Relaxed structures from a DFT study of atomic P adsorbed on Al-terminated θ-CuAl2(001)

They can include metastable forms and reference structures, such as a clean host or a free molecule. Learned potentials proposed many of the starting structures, and made any amorphous part.

A slab (Al64Cu24P), relaxed in rev-vdW-DF2 with the first 48 atoms held:
89
Lattice="12.0884 0 0 0 12.0884 0 0 0 22.5" pbc="T T F"
Al 3.979 0.957 6
Al 10.023 0.957 6
Al 0.957 2.065 6
Al 7.001 2.065 6
Al 5.088 3.979 6
Al 11.132 3.979 6
Al 2.065 5.088 6
Al 8.11 5.088 6
Al 3.979 7.001 6
Al 10.023 7.001 6
Al 0.957 8.11 6
Al 7.001 8.11 6
Al 5.088 10.023 6
Al 11.132 10.023 6
Al 2.065 11.132 6
Al 8.11 11.132 6
Cu 0 0 7.218
Cu 6.044 0 7.218
Cu 3.022 3.022 7.218
Cu 9.066 3.022 7.218
Cu 0 6.044 7.218
Cu 6.044 6.044 7.218
Cu 3.022 9.066 7.218
Cu 9.066 9.066 7.218
Al 2.065 0.957 8.435
Al 8.11 0.957 8.435
Al 5.088 2.065 8.435
Al 11.132 2.065 8.435
Al 0.957 3.979 8.435
Al 7.001 3.979 8.435
Al 3.979 5.088 8.435
Al 10.023 5.088 8.435
Al 2.065 7.001 8.435
Al 8.11 7.001 8.435
Al 5.088 8.11 8.435
Al 11.132 8.11 8.435
Al 0.957 10.023 8.435
Al 7.001 10.023 8.435
Al 3.979 11.132 8.435
Al 10.023 11.132 8.435
Cu 0 0 9.653
Cu 6.044 0 9.653
Cu 3.022 3.022 9.653
Cu 9.066 3.022 9.653
Cu 0 6.044 9.653
Cu 6.044 6.044 9.653
Cu 3.022 9.066 9.653
Cu 9.066 9.066 9.653
Al 3.969 0.949 10.824
Al 9.993 0.945 10.817
Al 0.932 2.09 10.8
Al 6.996 2.076 10.817
Al 5.106 3.967 10.807
Al 2.072 5.113 10.817
Al 8.108 5.11 10.783
Al 3.978 7.011 10.811
Al 9.999 7 10.782
Al 0.95 8.111 10.818
Al 11.146 10.001 10.805
Al 2.074 11.141 10.823
Al 8.092 11.124 10.815
Al 11.118 3.992 10.868
Al 7.01 8.099 10.883
Al 5.123 9.99 10.86
Cu 3.028 3.036 12.116
Cu 6.04 6.046 12.095
Cu 3.03 9.076 12.14
Cu 9.063 9.065 12.096
Cu 6.03 12.083 12.143
Cu 12.073 12.08 12.118
Cu 9.074 3.074 12.152
Cu 12.038 6.035 12.15
Al 2.051 0.97 13.117
Al 8.137 0.957 13.107
Al 5.138 2.132 13.095
Al 11.172 2.09 13.102
Al 0.938 3.944 13.106
Al 6.989 4.004 13.126
Al 3.95 5.125 13.095
Al 9.733 5.378 13.055
Al 2.065 6.971 13.114
Al 11.114 8.122 13.119
Al 0.898 9.971 13.098
Al 3.903 11.206 13.102
Al 9.984 11.158 13.085
Al 4.95 7.996 13.239
Al 7.121 10.169 13.246
Al 7.838 7.27 13.465
P 6.461 8.652 14.907

A slab (Al64Cu24P), relaxed in rev-vdW-DF2 with the first 48 atoms held:
89
Lattice="12.0884 0 0 0 12.0884 0 0 0 22.5" pbc="T T F"
Al 3.979 0.957 6
Al 10.023 0.957 6
Al 0.957 2.065 6
Al 7.001 2.065 6
Al 5.088 3.979 6
Al 11.132 3.979 6
Al 2.065 5.088 6
Al 8.11 5.088 6
Al 3.979 7.001 6
Al 10.023 7.001 6
Al 0.957 8.11 6
Al 7.001 8.11 6
Al 5.088 10.023 6
Al 11.132 10.023 6
Al 2.065 11.132 6
Al 8.11 11.132 6
Cu 0 0 7.218
Cu 6.044 0 7.218
Cu 3.022 3.022 7.218
Cu 9.066 3.022 7.218
Cu 0 6.044 7.218
Cu 6.044 6.044 7.218
Cu 3.022 9.066 7.218
Cu 9.066 9.066 7.218
Al 2.065 0.957 8.435
Al 8.11 0.957 8.435
Al 5.088 2.065 8.435
Al 11.132 2.065 8.435
Al 0.957 3.979 8.435
Al 7.001 3.979 8.435
Al 3.979 5.088 8.435
Al 10.023 5.088 8.435
Al 2.065 7.001 8.435
Al 8.11 7.001 8.435
Al 5.088 8.11 8.435
Al 11.132 8.11 8.435
Al 0.957 10.023 8.435
Al 7.001 10.023 8.435
Al 3.979 11.132 8.435
Al 10.023 11.132 8.435
Cu 0 0 9.653
Cu 6.044 0 9.653
Cu 3.022 3.022 9.653
Cu 9.066 3.022 9.653
Cu 0 6.044 9.653
Cu 6.044 6.044 9.653
Cu 3.022 9.066 9.653
Cu 9.066 9.066 9.653
Al 3.964 0.926 10.819
Al 10.03 0.969 10.837
Al 0.926 2.08 10.82
Al 7.01 2.067 10.803
Al 5.118 3.964 10.819
Al 11.123 3.978 10.803
Al 2.08 5.118 10.82
Al 8.103 5.075 10.837
Al 3.978 7.01 10.803
Al 10.005 6.98 10.818
Al 0.969 8.103 10.837
Al 6.981 8.128 10.818
Al 5.075 10.03 10.837
Al 11.152 10.005 10.818
Al 2.066 11.123 10.802
Al 8.128 11.152 10.818
Cu 3.022 3.022 11.977
Cu 0.008 0.019 12.142
Cu 6.025 0.007 12.142
Cu 9.066 3.022 12.141
Cu 0.019 6.036 12.142
Cu 6.037 6.026 12.142
Cu 3.022 9.067 12.141
Cu 9.066 9.066 12.121
Al 8.125 0.931 13.117
Al 11.188 2.155 13.089
Al 6.945 3.891 13.091
Al 10.007 5.113 13.115
Al 2.153 6.946 13.091
Al 8.145 6.961 13.095
Al 5.112 8.125 13.117
Al 11.172 8.145 13.095
Al 0.931 10.007 13.115
Al 6.961 9.987 13.094
Al 3.888 11.19 13.089
Al 9.987 11.172 13.095
Al 2.044 0.956 13.236
Al 5.091 2.046 13.231
Al 0.956 3.998 13.234
Al 3.997 5.091 13.229
P 3.026 3.023 14.32
